Relaxed structures from a DFT study of these cases:
- HfCl4 adsorbed on a full inhibitor layer of trimethoxy(propyl)silane (bound by Si(nPr)(OMe)3 → SiC5H13O2* + CH2O* + ½ H2; 2.0 per nm²) on bare Mo(110)
- the reaction HfCl4 → HfCl4* (between the inhibitors) at a full inhibitor layer of trimethoxy(propyl)silane (bound by Si(nPr)(OMe)3 → SiC5H13O2* + CH2O* + ½ H2; 2.0 per nm²) on bare Mo(110)
- the reaction [CH2O]* + HfCl4 → Cl* + [CH2O]HfCl3* at a full inhibitor layer of trimethoxy(propyl)silane (bound by Si(nPr)(OMe)3 → SiC5H13O2* + CH2O* + ½ H2; 2.0 per nm²) on bare Mo(110)
- HfCl4 adsorbed on a full inhibitor layer of trimethoxy(propyl)silane (bound by Si(nPr)(OMe)3 → SiC5H13O2* + CH2O* + ½ H2; 2.0 per nm²), less one molecule per cell, on bare Mo(110)
- the reaction HfCl4 → HfCl4* (between the inhibitors) at a full inhibitor layer of trimethoxy(propyl)silane (bound by Si(nPr)(OMe)3 → SiC5H13O2* + CH2O* + ½ H2; 2.0 per nm²), less one molecule per cell, on bare Mo(110)

They can include metastable forms and reference structures, such as a clean host or a free molecule. Learned potentials proposed many of the starting structures, and made any amorphous part.

A slab (C18Cl4H45HfMo88O9Si3), relaxed in r2SCAN+rVV10 with the first 44 atoms held:
168
Lattice="12.9631 0 0 -6.1003 11.8623 0 0 0 27.5" pbc="T T F"
Mo 6.482 0 6
Mo 9.15 0.539 6
Mo 11.819 1.078 6
Mo 1.525 1.618 6
Mo 4.194 2.157 6
Mo 6.863 2.696 6
Mo 9.532 3.235 6
Mo -0.762 3.774 6
Mo 1.906 4.314 6
Mo 4.575 4.853 6
Mo 7.244 5.392 6
Mo -3.05 5.931 6
Mo -0.381 6.47 6
Mo 2.288 7.01 6
Mo 4.957 7.549 6
Mo 7.625 8.088 6
Mo -2.669 8.627 6
Mo 0 9.166 6
Mo 2.669 9.706 6
Mo 5.338 10.245 6
Mo -4.957 10.784 6
Mo -2.288 11.323 6
Mo 0 0 8.223
Mo 2.669 0.539 8.223
Mo 5.338 1.078 8.223
Mo 8.007 1.618 8.223
Mo 10.676 2.157 8.223
Mo 0.381 2.696 8.223
Mo 3.05 3.235 8.223
Mo 5.719 3.774 8.223
Mo 8.388 4.314 8.223
Mo -1.906 4.853 8.223
Mo 0.763 5.392 8.223
Mo 3.431 5.931 8.223
Mo 6.1 6.47 8.223
Mo 8.769 7.01 8.223
Mo -1.525 7.549 8.223
Mo 1.144 8.088 8.223
Mo 3.813 8.627 8.223
Mo 6.482 9.166 8.223
Mo -3.813 9.706 8.223
Mo -1.144 10.245 8.223
Mo 1.525 10.784 8.223
Mo 4.194 11.323 8.223
Mo 1.511 1.628 10.437
Mo 1.925 4.316 10.445
Mo 4.567 4.85 10.449
Mo 7.231 5.4 10.418
Mo -0.373 6.486 10.406
Mo 7.63 8.089 10.449
Mo -2.662 8.612 10.439
Mo -4.989 10.79 10.44
Mo 6.478 0.002 10.475
Mo 9.153 0.536 10.49
Mo 11.82 1.069 10.46
Mo 4.194 2.138 10.453
Mo 6.87 2.686 10.475
Mo 9.541 3.214 10.484
Mo -0.759 3.759 10.465
Mo 9.904 5.925 10.469
Mo 2.304 7.018 10.468
Mo 4.963 7.55 10.453
Mo 0.012 9.171 10.454
Mo 2.641 9.709 10.461
Mo 5.313 10.237 10.473
Mo -2.281 11.324 10.475
Mo 0.743 5.445 12.532
Mo 6.124 6.463 12.52
Mo -3.897 9.671 12.527
Mo 0.031 0 12.555
Mo 2.626 0.545 12.622
Mo 0.463 2.71 12.614
Mo 3.032 3.254 12.612
Mo 5.769 3.774 12.588
Mo -1.832 4.864 12.597
Mo -1.534 7.583 12.607
Mo 3.841 8.607 12.625
Mo 4.222 11.298 12.629
Mo 5.338 1.138 12.7
Mo 8.006 1.547 12.701
Mo 10.698 2.12 12.691
Mo 8.462 4.326 12.656
Mo 3.473 5.944 12.661
Mo 8.778 6.925 12.667
Mo 1.093 8.116 12.658
Mo 6.508 9.144 12.719
Mo -1.236 10.21 12.659
Mo 1.506 10.729 12.675
C 1.582 4.18 14.305
O 2.968 4.492 14.292
O -2.816 7.505 14.281
C -2.582 8.891 14.289
H 1.034 5.16 14.515
H -3.565 9.445 14.496
Cl -1.968 11.804 14.52
C 1.287 9.54 14.622
O 6.365 3.938 14.723
H 1.588 8.453 14.68
Si 6.19 2.228 14.823
O -1.748 4.933 14.826
O 10.512 2.454 14.889
Si 9.765 4.025 14.856
O 6.379 8.952 14.925
O 7.853 1.837 14.977
Si 4.658 9.076 15.008
H 2.182 10.034 15.025
H -1.959 9.178 15.138
H 1.339 3.54 15.163
H 6.19 5.894 15.231
H 4.719 4.917 15.501
H -0.638 6.523 15.491
H 9.261 0.496 15.6
H 11.77 1.029 15.636
C 5.804 4.93 15.577
O 0.278 9.684 15.664
H -0.592 2.696 15.788
H 4.517 6.834 15.803
O 4.413 10.558 15.768
C 8.294 0.864 15.923
C 11.486 2.058 15.856
C -1.031 5.576 15.87
H 8.138 8.537 15.901
H 7.675 10.262 15.873
H 7.596 0.025 15.961
C 7.304 9.237 15.971
H 8 6.153 16.065
H -0.201 4.949 16.208
H 2.171 7.388 16.213
H 3.773 3.312 16.306
C 4.293 7.759 16.331
H 3.367 1.624 16.383
C 5.484 1.989 16.56
C 9.092 4.368 16.592
H 6.117 4.769 16.611
H -1.684 5.77 16.715
H 9.566 6.49 16.695
C 4.024 2.381 16.819
H 8.221 3.727 16.759
C 8.704 5.833 16.835
H 5.634 0.95 16.873
H 8.357 1.322 16.914
H 11.06 2.124 16.861
H 6.82 9.113 16.942
C 2.927 7.572 16.985
H 5.057 7.835 17.12
H 6.143 2.577 17.22
C 4.621 10.8 17.152
H 9.84 4.059 17.335
H 5.632 11.18 17.332
H 3.198 5.471 17.407
Hf -0.355 9.721 17.43
H 2.618 8.483 17.517
H 3.904 11.548 17.496
Cl -2.526 10.576 17.643
H 4.475 9.897 17.75
C 2.94 6.387 17.946
C 8.123 6.067 18.224
C 3.728 2.519 18.307
H 7.232 5.456 18.396
H 1.972 6.235 18.425
H 7.845 7.114 18.369
Cl -0.456 7.596 18.374
H 2.679 2.768 18.484
H 3.687 6.529 18.732
H 3.949 1.59 18.837
H 4.336 3.311 18.755
Cl 1.107 10.962 18.756
H 8.849 5.808 18.999

A slab (C18Cl4H45HfMo88O9Si3), relaxed in r2SCAN+rVV10 with the first 44 atoms held:
168
Lattice="12.9631 0 0 -6.1003 11.8623 0 0 0 27.5" pbc="T T F"
Mo 6.482 0 6
Mo 9.15 0.539 6
Mo 11.819 1.078 6
Mo 1.525 1.618 6
Mo 4.194 2.157 6
Mo 6.863 2.696 6
Mo 9.532 3.235 6
Mo -0.762 3.774 6
Mo 1.906 4.314 6
Mo 4.575 4.853 6
Mo 7.244 5.392 6
Mo -3.05 5.931 6
Mo -0.381 6.47 6
Mo 2.288 7.01 6
Mo 4.957 7.549 6
Mo 7.625 8.088 6
Mo -2.669 8.627 6
Mo 0 9.166 6
Mo 2.669 9.706 6
Mo 5.338 10.245 6
Mo -4.957 10.784 6
Mo -2.288 11.323 6
Mo 0 0 8.223
Mo 2.669 0.539 8.223
Mo 5.338 1.078 8.223
Mo 8.007 1.618 8.223
Mo 10.676 2.157 8.223
Mo 0.381 2.696 8.223
Mo 3.05 3.235 8.223
Mo 5.719 3.774 8.223
Mo 8.388 4.314 8.223
Mo -1.906 4.853 8.223
Mo 0.763 5.392 8.223
Mo 3.431 5.931 8.223
Mo 6.1 6.47 8.223
Mo 8.769 7.01 8.223
Mo -1.525 7.549 8.223
Mo 1.144 8.088 8.223
Mo 3.813 8.627 8.223
Mo 6.482 9.166 8.223
Mo -3.813 9.706 8.223
Mo -1.144 10.245 8.223
Mo 1.525 10.784 8.223
Mo 4.194 11.323 8.223
Mo 1.511 1.626 10.437
Mo 1.924 4.316 10.446
Mo 4.568 4.849 10.45
Mo 7.228 5.402 10.414
Mo -0.373 6.485 10.403
Mo 7.63 8.09 10.45
Mo -2.66 8.612 10.436
Mo -4.988 10.791 10.438
Mo 6.478 0.004 10.478
Mo 9.152 0.538 10.493
Mo 11.82 1.069 10.462
Mo 4.195 2.139 10.457
Mo 6.869 2.683 10.476
Mo 9.541 3.213 10.479
Mo -0.76 3.759 10.463
Mo 9.905 5.927 10.464
Mo 2.304 7.015 10.465
Mo 4.962 7.55 10.451
Mo 0.014 9.169 10.452
Mo 2.641 9.713 10.464
Mo 5.315 10.24 10.472
Mo -2.279 11.323 10.474
Mo 0.742 5.441 12.535
Mo 6.127 6.462 12.522
Mo -3.897 9.673 12.522
Mo 2.63 0.545 12.627
Mo 0.459 2.709 12.617
Mo 3.027 3.248 12.613
Mo 5.761 3.791 12.596
Mo 8.463 4.325 12.631
Mo -1.831 4.865 12.599
Mo -1.528 7.578 12.599
Mo 3.852 8.608 12.613
Mo 4.224 11.302 12.639
Mo -6.068 11.861 12.556
Mo 5.335 1.137 12.708
Mo 7.985 1.56 12.714
Mo 10.69 2.126 12.684
Mo 3.472 5.944 12.654
Mo 8.78 6.923 12.662
Mo 1.097 8.112 12.655
Mo 6.512 9.14 12.716
Mo -1.237 10.213 12.654
Mo 1.516 10.728 12.669
C 1.59 4.181 14.308
O 2.976 4.491 14.285
O -2.809 7.511 14.272
C -2.578 8.898 14.27
H 1.043 5.161 14.519
H -3.562 9.449 14.485
Cl -1.97 11.781 14.541
C 1.34 9.49 14.607
H 1.705 8.427 14.696
Si 6.134 2.262 14.844
O 6.227 3.97 14.751
Si 9.722 4.027 14.847
O -1.798 4.951 14.825
O 10.483 2.459 14.888
O 7.802 1.879 14.997
O 6.382 8.83 14.955
Si 4.682 9.084 14.991
H 2.203 10.061 14.977
H -1.952 9.191 15.111
H 1.352 3.545 15.17
H 6.127 5.937 15.263
H -0.615 6.488 15.472
H 9.197 0.506 15.568
H -0.562 2.702 15.65
H 4.644 5.009 15.593
C 5.731 4.981 15.623
H 11.741 1.053 15.676
O 0.327 9.61 15.653
O 4.552 10.612 15.703
C 11.502 2.106 15.825
H 3.654 6.993 15.78
H 7.601 10.289 15.799
H 7.527 0.05 15.949
C 8.239 0.878 15.917
C -1.049 5.564 15.862
H 8.183 8.603 15.908
C 7.306 9.248 15.963
H 3.3 1.853 16.096
H 7.934 6.16 16.128
H -0.244 4.905 16.199
C 3.98 7.894 16.314
C 5.409 1.972 16.566
H 3.81 3.439 16.594
C 9.058 4.375 16.585
H 6.085 4.801 16.64
H 9.548 6.498 16.616
H -1.685 5.793 16.713
H 3.048 8.344 16.685
H 5.529 0.914 16.822
H 11.145 2.272 16.846
C 3.95 2.377 16.804
H 8.18 3.747 16.766
C 8.701 5.845 16.839
H 8.327 1.314 16.916
H 6.855 9.141 16.95
C 4.521 10.849 17.103
H 5.796 7.072 17.153
H 10.276 0.004 17.283
H 6.06 2.513 17.271
H 9.812 4.054 17.318
Hf -0.201 9.464 17.441
C 4.846 7.477 17.51
H 5.516 10.748 17.547
H 3.835 10.169 17.614
Cl -2.5 9.819 17.731
H 3.852 5.572 17.835
H 5.109 8.35 18.115
C 3.502 2.078 18.23
Cl 0.382 7.341 18.198
C 8.24 6.093 18.27
H 2.461 2.369 18.391
C 4.154 6.454 18.405
H 7.983 7.142 18.435
H 3.59 1.011 18.451
H 7.362 5.488 18.516
Cl 1.018 10.971 18.735
H 3.251 6.876 18.85
H 4.115 2.619 18.955
H 9.027 5.828 18.981
H 4.808 6.124 19.217

A slab (C18H45Mo88O9Si3), relaxed in r2SCAN+rVV10 with the first 44 atoms held:
163
Lattice="12.9631 0 0 -6.1003 11.8623 0 0 0 27.5" pbc="T T F"
Mo 6.482 0 6
Mo 9.15 0.539 6
Mo 11.819 1.078 6
Mo 1.525 1.618 6
Mo 4.194 2.157 6
Mo 6.863 2.696 6
Mo 9.532 3.235 6
Mo -0.762 3.774 6
Mo 1.906 4.314 6
Mo 4.575 4.853 6
Mo 7.244 5.392 6
Mo -3.05 5.931 6
Mo -0.381 6.47 6
Mo 2.288 7.01 6
Mo 4.957 7.549 6
Mo 7.625 8.088 6
Mo -2.669 8.627 6
Mo 0 9.166 6
Mo 2.669 9.706 6
Mo 5.338 10.245 6
Mo -4.957 10.784 6
Mo -2.288 11.323 6
Mo 0 0 8.223
Mo 2.669 0.539 8.223
Mo 5.338 1.078 8.223
Mo 8.007 1.618 8.223
Mo 10.676 2.157 8.223
Mo 0.381 2.696 8.223
Mo 3.05 3.235 8.223
Mo 5.719 3.774 8.223
Mo 8.388 4.314 8.223
Mo -1.906 4.853 8.223
Mo 0.763 5.392 8.223
Mo 3.431 5.931 8.223
Mo 6.1 6.47 8.223
Mo 8.769 7.01 8.223
Mo -1.525 7.549 8.223
Mo 1.144 8.088 8.223
Mo 3.813 8.627 8.223
Mo 6.482 9.166 8.223
Mo -3.813 9.706 8.223
Mo -1.144 10.245 8.223
Mo 1.525 10.784 8.223
Mo 4.194 11.323 8.223
Mo 4.194 2.177 10.419
Mo 7.22 5.409 10.432
Mo -0.379 6.484 10.397
Mo 2.668 9.704 10.428
Mo -4.989 10.787 10.443
Mo -2.301 11.315 10.438
Mo 0.4 11.858 10.445
Mo 9.148 0.536 10.505
Mo 11.815 1.067 10.47
Mo 1.521 1.617 10.453
Mo 6.877 2.699 10.475
Mo 9.538 3.212 10.472
Mo -0.763 3.757 10.463
Mo 1.915 4.32 10.457
Mo 4.577 4.857 10.476
Mo 9.905 5.935 10.47
Mo 2.3 7.005 10.457
Mo 4.971 7.552 10.459
Mo 7.639 8.103 10.478
Mo -2.663 8.628 10.456
Mo 0.015 9.185 10.467
Mo 5.326 10.246 10.467
Mo 5.259 1.102 12.481
Mo 0.013 0.004 12.562
Mo 2.665 0.561 12.599
Mo 0.448 2.713 12.636
Mo 3.044 3.223 12.605
Mo 8.41 4.318 12.602
Mo -1.849 4.879 12.618
Mo 0.718 5.422 12.552
Mo 6.12 6.446 12.558
Mo -1.498 7.574 12.604
Mo 1.119 8.097 12.607
Mo 3.843 8.631 12.585
Mo -3.818 9.776 12.582
Mo 4.214 11.3 12.646
Mo 7.981 1.605 12.746
Mo 10.666 2.148 12.68
Mo 5.785 3.818 12.709
Mo 3.469 5.933 12.673
Mo 8.806 6.968 12.672
Mo 6.523 9.151 12.715
Mo -1.186 10.191 12.698
Mo 1.495 10.769 12.694
C 1.528 4.178 14.306
O 2.926 4.465 14.269
O -2.769 7.638 14.27
C -2.536 9.05 14.34
O 0.225 10.568 14.379
C 1.143 9.525 14.504
H 1.002 5.163 14.556
H -3.53 9.556 14.589
H 0.656 8.521 14.675
Si 5.835 1.78 14.786
Si 9.585 3.976 14.8
O 10.358 2.416 14.884
O 5.719 3.483 14.923
O -1.948 4.933 14.859
O 6.325 8.75 14.942
O 7.524 1.54 14.999
Si 4.629 9.048 14.958
H 1.29 3.525 15.155
H -1.907 9.301 15.202
H 3.18 0.466 15.287
H 1.869 9.718 15.296
H 9.066 0.339 15.583
H -0.776 6.455 15.562
H 3.584 6.936 15.637
H 11.617 1.032 15.709
H -0.705 2.689 15.677
H 5.147 5.282 15.685
O 4.54 10.553 15.721
C 11.362 2.084 15.843
C -1.247 5.543 15.933
H 8.138 8.542 15.867
H 7.476 10.204 15.88
C 8.145 0.737 16
H 3.059 2.058 15.99
C 5.236 4.25 16.02
H 7.479 5.887 16.049
C 7.232 9.14 15.972
C 3.444 1.05 16.183
C 3.861 7.828 16.213
C 4.968 1.074 16.311
H 4.253 3.896 16.33
H -0.477 4.867 16.319
H 9.104 6.416 16.325
H 1.394 11.771 16.288
H 5.328 0.047 16.438
C 8.831 4.271 16.505
H 2.899 8.257 16.527
H 8.004 3.572 16.653
C 8.349 5.713 16.693
H -1.934 5.799 16.741
H 8.364 1.353 16.878
H 10.984 2.258 16.856
H 5.937 4.19 16.857
H 6.789 8.944 16.949
H 5.577 6.905 17.138
C 4.421 10.75 17.118
H 1.652 0.443 17.249
H 5.27 1.63 17.21
H 9.58 4.032 17.273
H 4.213 11.803 17.308
C 2.736 0.448 17.39
C 4.646 7.385 17.451
H 3.603 10.158 17.543
H 5.347 10.491 17.642
H -3.041 11.278 17.553
H 3.503 5.564 17.742
C 8.02 6.032 18.147
H 4.942 8.246 18.058
H 2.955 1.01 18.302
C 3.843 6.424 18.324
H 7.7 7.069 18.276
H 7.221 5.387 18.524
H 2.953 6.919 18.721
H 8.895 5.872 18.783
H 4.429 6.055 19.17

A slab (C12Cl4H30HfMo88O6Si2), relaxed in r2SCAN+rVV10 with the first 44 atoms held:
143
Lattice="12.9631 0 0 -6.1003 11.8623 0 0 0 27.5" pbc="T T F"
Mo 6.482 0 6
Mo 9.15 0.539 6
Mo 11.819 1.078 6
Mo 1.525 1.618 6
Mo 4.194 2.157 6
Mo 6.863 2.696 6
Mo 9.532 3.235 6
Mo -0.762 3.774 6
Mo 1.906 4.314 6
Mo 4.575 4.853 6
Mo 7.244 5.392 6
Mo -3.05 5.931 6
Mo -0.381 6.47 6
Mo 2.288 7.01 6
Mo 4.957 7.549 6
Mo 7.625 8.088 6
Mo -2.669 8.627 6
Mo 0 9.166 6
Mo 2.669 9.706 6
Mo 5.338 10.245 6
Mo -4.957 10.784 6
Mo -2.288 11.323 6
Mo 0 0 8.223
Mo 2.669 0.539 8.223
Mo 5.338 1.078 8.223
Mo 8.007 1.618 8.223
Mo 10.676 2.157 8.223
Mo 0.381 2.696 8.223
Mo 3.05 3.235 8.223
Mo 5.719 3.774 8.223
Mo 8.388 4.314 8.223
Mo -1.906 4.853 8.223
Mo 0.763 5.392 8.223
Mo 3.431 5.931 8.223
Mo 6.1 6.47 8.223
Mo 8.769 7.01 8.223
Mo -1.525 7.549 8.223
Mo 1.144 8.088 8.223
Mo 3.813 8.627 8.223
Mo 6.482 9.166 8.223
Mo -3.813 9.706 8.223
Mo -1.144 10.245 8.223
Mo 1.525 10.784 8.223
Mo 4.194 11.323 8.223
Mo 4.198 2.167 10.42
Mo 7.206 5.404 10.431
Mo 9.903 5.926 10.446
Mo -0.398 6.484 10.41
Mo 0.414 11.853 10.448
Mo 9.151 0.545 10.492
Mo 11.823 1.077 10.46
Mo 1.521 1.609 10.458
Mo 6.875 2.703 10.472
Mo 9.539 3.222 10.482
Mo -0.765 3.757 10.469
Mo 1.905 4.312 10.457
Mo 4.568 4.849 10.48
Mo 2.29 6.996 10.456
Mo 4.946 7.555 10.478
Mo 7.634 8.098 10.462
Mo -2.664 8.64 10.452
Mo 0.011 9.184 10.467
Mo 2.691 9.692 10.454
Mo 5.341 10.255 10.456
Mo -4.959 10.784 10.469
Mo -2.299 11.315 10.451
Mo 5.289 1.105 12.486
Mo -1.535 7.595 12.549
Mo 0.022 -0.001 12.586
Mo 2.667 0.529 12.621
Mo 0.424 2.714 12.641
Mo 3.043 3.198 12.598
Mo 8.4 4.319 12.6
Mo -1.882 4.931 12.643
Mo 0.713 5.42 12.552
Mo 6.098 6.459 12.576
Mo 8.758 7.029 12.597
Mo 1.122 8.08 12.592
Mo 3.854 8.628 12.571
Mo 6.491 9.171 12.615
Mo -3.8 9.708 12.609
Mo 4.221 11.315 12.592
Mo 10.682 2.157 12.698
Mo 5.776 3.813 12.715
Mo 3.462 5.917 12.666
Mo -1.155 10.21 12.674
Mo 1.535 10.774 12.691
Mo 7.992 1.609 12.751
O 2.855 4.44 14.245
C 1.455 4.144 14.304
O 0.249 10.517 14.376
C 1.169 9.473 14.473
H 0.926 5.117 14.58
H 0.679 8.474 14.659
Si 5.881 1.796 14.796
Si 9.612 4.039 14.801
O 10.368 2.485 14.906
O 5.73 3.501 14.93
O -1.855 4.931 14.896
O 7.578 1.568 15.008
H 1.235 3.482 15.151
H 3.253 0.406 15.31
H -2.089 6.96 15.318
H 1.919 9.658 15.253
H 9.15 0.412 15.635
H 11.624 1.102 15.748
H 5.11 5.288 15.708
C -1.573 6.069 15.705
H -0.498 6.251 15.672
H 7.323 5.814 15.786
C 11.277 2.117 15.949
C 8.171 0.722 15.999
H 3.1 2.026 15.95
H -0.831 2.797 15.959
C 5.187 4.246 16.022
H 8.846 6.556 16.122
C 3.501 1.032 16.182
H 1.452 11.705 16.166
C 5.025 1.082 16.316
H 4.191 3.886 16.277
Cl 4.671 9.678 16.312
H 5.398 0.062 16.458
C 8.801 4.408 16.465
C 8.152 5.797 16.498
Cl 2.425 6.683 16.563
H 8.049 3.637 16.661
H -1.883 5.884 16.736
H 8.281 1.277 16.936
H 10.765 2.154 16.914
H 5.852 4.163 16.883
H 5.313 1.654 17.21
H 1.724 0.407 17.259
H 9.553 4.32 17.262
C 2.804 0.465 17.41
H -2.935 11.318 17.626
Hf 3.243 8.514 17.697
C 7.679 6.215 17.884
H 7.199 7.196 17.858
H 2.992 1.082 18.293
H 6.961 5.501 18.297
Cl 1.512 9.859 18.428
H 8.517 6.271 18.583
Cl 4.414 7.774 19.539

A slab (C12Cl4H30HfMo88O6Si2), relaxed in r2SCAN+rVV10 with the first 44 atoms held:
143
Lattice="12.9631 0 0 -6.1003 11.8623 0 0 0 27.5" pbc="T T F"
Mo 6.482 0 6
Mo 9.15 0.539 6
Mo 11.819 1.078 6
Mo 1.525 1.618 6
Mo 4.194 2.157 6
Mo 6.863 2.696 6
Mo 9.532 3.235 6
Mo -0.762 3.774 6
Mo 1.906 4.314 6
Mo 4.575 4.853 6
Mo 7.244 5.392 6
Mo -3.05 5.931 6
Mo -0.381 6.47 6
Mo 2.288 7.01 6
Mo 4.957 7.549 6
Mo 7.625 8.088 6
Mo -2.669 8.627 6
Mo 0 9.166 6
Mo 2.669 9.706 6
Mo 5.338 10.245 6
Mo -4.957 10.784 6
Mo -2.288 11.323 6
Mo 0 0 8.223
Mo 2.669 0.539 8.223
Mo 5.338 1.078 8.223
Mo 8.007 1.618 8.223
Mo 10.676 2.157 8.223
Mo 0.381 2.696 8.223
Mo 3.05 3.235 8.223
Mo 5.719 3.774 8.223
Mo 8.388 4.314 8.223
Mo -1.906 4.853 8.223
Mo 0.763 5.392 8.223
Mo 3.431 5.931 8.223
Mo 6.1 6.47 8.223
Mo 8.769 7.01 8.223
Mo -1.525 7.549 8.223
Mo 1.144 8.088 8.223
Mo 3.813 8.627 8.223
Mo 6.482 9.166 8.223
Mo -3.813 9.706 8.223
Mo -1.144 10.245 8.223
Mo 1.525 10.784 8.223
Mo 4.194 11.323 8.223
Mo 1.518 1.614 10.446
Mo 4.197 2.175 10.415
Mo 7.209 5.396 10.433
Mo -0.407 6.482 10.404
Mo 2.282 6.992 10.448
Mo 7.654 8.098 10.442
Mo -2.656 8.64 10.439
Mo -2.296 11.32 10.441
Mo 0.418 11.856 10.44
Mo 9.151 0.538 10.518
Mo 11.809 1.064 10.483
Mo 6.884 2.707 10.472
Mo 9.538 3.216 10.492
Mo -0.765 3.751 10.466
Mo 1.911 4.325 10.458
Mo 4.571 4.847 10.478
Mo 9.895 5.917 10.452
Mo 4.955 7.543 10.471
Mo 0.016 9.188 10.464
Mo 2.69 9.705 10.452
Mo 5.335 10.253 10.468
Mo -4.95 10.794 10.466
Mo 5.307 1.122 12.466
Mo -1.543 7.584 12.538
Mo 0.089 0.016 12.594
Mo 2.72 0.598 12.615
Mo 0.42 2.718 12.631
Mo 3.033 3.215 12.583
Mo 8.404 4.29 12.639
Mo -1.891 4.93 12.646
Mo 0.701 5.425 12.552
Mo 6.12 6.463 12.58
Mo 8.767 7.006 12.573
Mo 1.059 8.092 12.567
Mo 3.801 8.586 12.559
Mo 6.526 9.087 12.627
Mo -3.735 9.745 12.617
Mo 10.687 2.157 12.695
Mo 5.772 3.833 12.715
Mo 3.436 5.916 12.721
Mo -1.168 10.227 12.658
Mo 1.511 10.786 12.698
Mo 4.201 11.293 12.718
Mo 7.991 1.622 12.771
C 1.421 4.147 14.301
O 2.829 4.399 14.269
O 0.179 10.562 14.359
C 1.112 9.537 14.47
H 0.911 5.122 14.602
H 0.638 8.522 14.616
Cl 7.621 10.342 14.647
Si 5.76 1.814 14.796
Si 9.638 4.011 14.844
O 10.502 2.495 14.908
O 5.611 3.515 14.897
O -1.86 4.973 14.871
Cl 3.494 7.481 14.987
Hf 5.365 9.074 15.043
H 3.067 0.5 15.108
O 7.413 1.562 15.128
H 1.171 3.459 15.12
H 1.833 9.707 15.273
Cl 4.298 11.207 15.324
H -0.652 6.52 15.438
H -2.382 6.923 15.397
H -0.754 1.508 15.489
C -1.654 6.143 15.655
H 2.922 2.126 15.76
H 5.362 5.355 15.764
C 11.525 2.258 15.888
C 3.266 1.116 16.007
C 5.245 4.306 16.03
H -0.893 3.182 16.09
C 7.864 0.932 16.327
C 4.775 1.12 16.251
H 4.204 4.119 16.295
H 1.626 11.713 16.265
H 5.121 0.095 16.421
H 7.512 5.723 16.41
H 8.918 1.159 16.458
C 8.993 4.173 16.61
H 8.262 3.368 16.732
H -1.734 5.896 16.717
H 11.074 1.886 16.811
H 1.388 0.556 16.943
H 5.903 4.068 16.867
H 9.038 6.32 16.965
Cl 6.297 8.185 17.046
C 8.349 5.479 17.065
C 2.457 0.555 17.167
H 7.305 1.316 17.184
H 4.996 1.687 17.165
H 9.829 3.917 17.279
H -3.35 11.387 17.384
H 2.613 1.146 18.073
C 7.885 5.395 18.515
H 7.169 4.58 18.655
H 7.409 6.32 18.839
H 8.73 5.195 19.18
